Relaxed structures from a DFT study of these cases:
- RbTaO3 (Amm2)
- perovskite RbTaO3; stress-free
- ilmenite-type RbTaO3; stress-free
- 4H hexagonal RbTaO3; stress-free
- defect-pyrochlore RbTaO3; stress-free

They can include metastable forms, forms that only their symmetry keeps from distorting, and reference structures, such as a clean host or a free molecule. Many lattices were held, and may come from another functional. Learned potentials proposed many of the starting structures, and made any amorphous part.

A crystal, started in the perovskite structure (RbTaO3), relaxed in PBEsol with the lattice free:
{"group": "Amm2", "cell": {"a": 4.019, "b": 5.707, "c": 5.711}, "sites": [["O", "2a", 0, 0, 0.4918], ["O", "4e", 0.5, 0.2484, 0.7408], ["Rb", "2a", 0, 0, 0.9989], ["Ta", "2b", 0.5, 0, 0.5071]]}

A crystal, started in the perovskite structure (RbTaO3), relaxed in r2SCAN+rVV10 with the lattice free:
{"group": "P4mm", "cell": {"a": 4.019, "c": 4.055}, "sites": [["O", "1a", 0, 0, 0.0141], ["O", "2c", 0, 0.5, 0.5093], ["Rb", "1b", 0.5, 0.5, 0], ["Ta", "1a", 0, 0, 0.4881]]}

A crystal, started in the perovskite structure (RbTaO3), relaxed in LDA with the lattice free:
{"group": "Pm-3m", "cell": {"a": 3.996}, "sites": [["O", "3c", 0, 0.5, 0.5], ["Rb", "1a", 0, 0, 0], ["Ta", "1b", 0.5, 0.5, 0.5]]}

A crystal, started in the ilmenite structure (RbTaO3), relaxed in PBEsol with the lattice free:
{"group": "R-3", "cell": {"a": 5.469, "c": 18.672}, "sites": [["O", "18f", 0.0057, 0.5672, 0.9373], ["Rb", "6c", 0, 0, 0.1351], ["Ta", "6c", 0, 0, 0.34]]}

A crystal, started in the ilmenite structure (RbTaO3), loosely relaxed in r2SCAN+rVV10 with the lattice free:
{"group": "R-3", "cell": {"a": 5.468, "c": 18.629}, "sites": [["O", "18f", 0.0054, 0.5665, 0.9372], ["Rb", "6c", 0, 0, 0.1359], ["Ta", "6c", 0, 0, 0.3399]]}

A crystal, started in the ilmenite structure (RbTaO3), loosely relaxed in LDA with the lattice free:
{"group": "R-3", "cell": {"a": 5.429, "c": 18.214}, "sites": [["O", "18f", 0.0068, 0.5668, 0.936], ["Rb", "6c", 0, 0, 0.136], ["Ta", "6c", 0, 0, 0.3406]]}

A crystal, started in the hexagonal perovskite structure (RbTaO3), relaxed in PBEsol with the lattice free:
{"group": "C222_1", "cell": {"a": 5.98, "b": 10.275, "c": 9.646}, "sites": [["O", "4a", 0.0028, 0.5, 0.5], ["O", "4b", 0, 0.1943, 0.25], ["O", "8c", 0.2134, 0.4074, 0.2532], ["O", "8c", 0.2416, 0.2498, 0.0027], ["Rb", "4a", 0.0206, 0, 0.5], ["Rb", "4b", 0, 0.3337, 0.75], ["Ta", "8c", 0.0305, 0.3339, 0.3937]]}

A crystal, started in the hexagonal perovskite structure (RbTaO3), loosely relaxed in r2SCAN+rVV10 with the lattice free:
{"group": "C222_1", "cell": {"a": 5.965, "b": 10.258, "c": 9.648}, "sites": [["O", "4a", 0.0026, 0.5, 0.5], ["O", "4b", 0, 0.194, 0.25], ["O", "8c", 0.2137, 0.4071, 0.2535], ["O", "8c", 0.2424, 0.25, 0.0026], ["Rb", "4a", 0.0187, 0, 0.5], ["Rb", "4b", 0, 0.3334, 0.75], ["Ta", "8c", 0.0294, 0.3339, 0.3938]]}

A crystal, started in the hexagonal perovskite structure (RbTaO3), loosely relaxed in LDA with the lattice free:
{"group": "C222_1", "cell": {"a": 5.905, "b": 10.159, "c": 9.578}, "sites": [["O", "4a", 0.0032, 0.5, 0.5], ["O", "4b", 0, 0.1925, 0.25], ["O", "8c", 0.2148, 0.4074, 0.2518], ["O", "8c", 0.2406, 0.2503, 0.0031], ["Rb", "4a", 0.0202, 0, 0.5], ["Rb", "4b", 0, 0.334, 0.75], ["Ta", "8c", 0.0292, 0.3337, 0.3936]]}

A crystal, started in the pyrochlore structure (RbTaO3), relaxed in PBEsol with the lattice free:
{"group": "Fd-3m", "origin": 2, "cell": {"a": 10.671}, "sites": [["O", "48f", 0.0604, 0.375, 0.375], ["Rb", "16d", 0, 0, 0.5], ["Ta", "16c", 0, 0, 0]]}

A crystal, started in the pyrochlore structure (RbTaO3), loosely relaxed in r2SCAN+rVV10 with the lattice free:
{"group": "Fd-3m", "origin": 2, "cell": {"a": 10.666}, "sites": [["O", "48f", 0.0603, 0.375, 0.375], ["Rb", "16d", 0, 0, 0.5], ["Ta", "16c", 0, 0, 0]]}

A crystal, started in the pyrochlore structure (RbTaO3), loosely relaxed in LDA with the lattice free:
{"group": "Fd-3m", "origin": 2, "cell": {"a": 10.585}, "sites": [["O", "48f", 0.0611, 0.375, 0.375], ["Rb", "16d", 0, 0, 0.5], ["Ta", "16c", 0, 0, 0]]}
